Computed properties of La6NO5 (C2/m)

The starting structure is a guess, made by putting other elements into another crystal's structure, and relaxing or resizing it with learned potentials.

Our DFT code relaxed the cell in r2SCAN, with our DFT code's soft PAW datasets, plane waves to 500 eV, Gaussian smearing of 0.1 eV. That geometry also served for the hybrid HSE06 (our DFT code). A copy was also relaxed with PBEsol (our DFT code) and the machine-learned potential MACE-MPA-0.

Computing times, on virtual CPUs of a shared AMD EPYC server
Method | k-points | One run
r2SCAN (our DFT code) | 7×7×6 | 1.7 min on 2 CPUs
r2SCAN (VASP) | 7×7×6 | not given
PBEsol (our DFT code) | 7×7×6 | 1.8 min on 1 CPU
r2SCAN+rVV10 (our DFT code) | 7×7×6 | 2.2 min on 1 CPU
HSE06 (our DFT code) | 7×7×6 | 1.7 min on 8 CPUs
HSEsol (our DFT code) | 7×7×6 | 2.3 min on 8 CPUs
MACE-MPA-0 | n/a | under 1 s on 1 CPU
One run is the wall time to compute the 12-atom cell from scratch, at fixed geometry with those k-points, plus any analysis of its bands, orbitals and charges, which differs between methods.

HSE06 tends to make a metal's bands too wide and its moments too large, so a GGA is often nearer to measurement. The density of states is a broadened average over interpolated bands, and can be 20% or more from the value at the Fermi level itself.

data_La6NO5
_symmetry_space_group_name_H-M 'C2/m'
_symmetry_Int_Tables_number 12
_cell_length_a 6.331
_cell_length_b 10.971
_cell_length_c 6.337
_cell_angle_alpha 90
_cell_angle_beta 109.5
_cell_angle_gamma 90
loop_
_atom_site_label
_atom_site_fract_x
_atom_site_fract_y
_atom_site_fract_z
N1 0 0.5 0.5
O1 0 0 0
O2 0 0.3365 0
O3 0 0.1673 0.5
La1 0.2516 0 0.7469
La2 0.252 0.1652 0.2516

Property | r2SCAN | HSE06 | PBEsol | MACE-MPA-0
Formation energy (eV/atom) | −2.843 | n/a | −2.725 | −2.761
Volume per atom (Å³) | 17.29 | n/a | 16.76 | 16.86
Bulk modulus (GPa) | n/a | n/a | 139 | 140
Density of states within 0.4 eV of E_F (states/eV per atom) | 0.42 | 0.33 | 0.42 | n/a
Shear modulus (GPa) | n/a | n/a | 68 | 63
Debye temperature from elasticity (K) | n/a | n/a | 388 | 372
Highest phonon at Γ (cm⁻¹) | n/a | n/a | 362 | 320

It has no band gap in r2SCAN, and the states at the Fermi level are mainly La d and La f. It has none in HSE06 or HSEsol either.

At 0 K, PBEsol finds no imaginary vibration at the zone centre.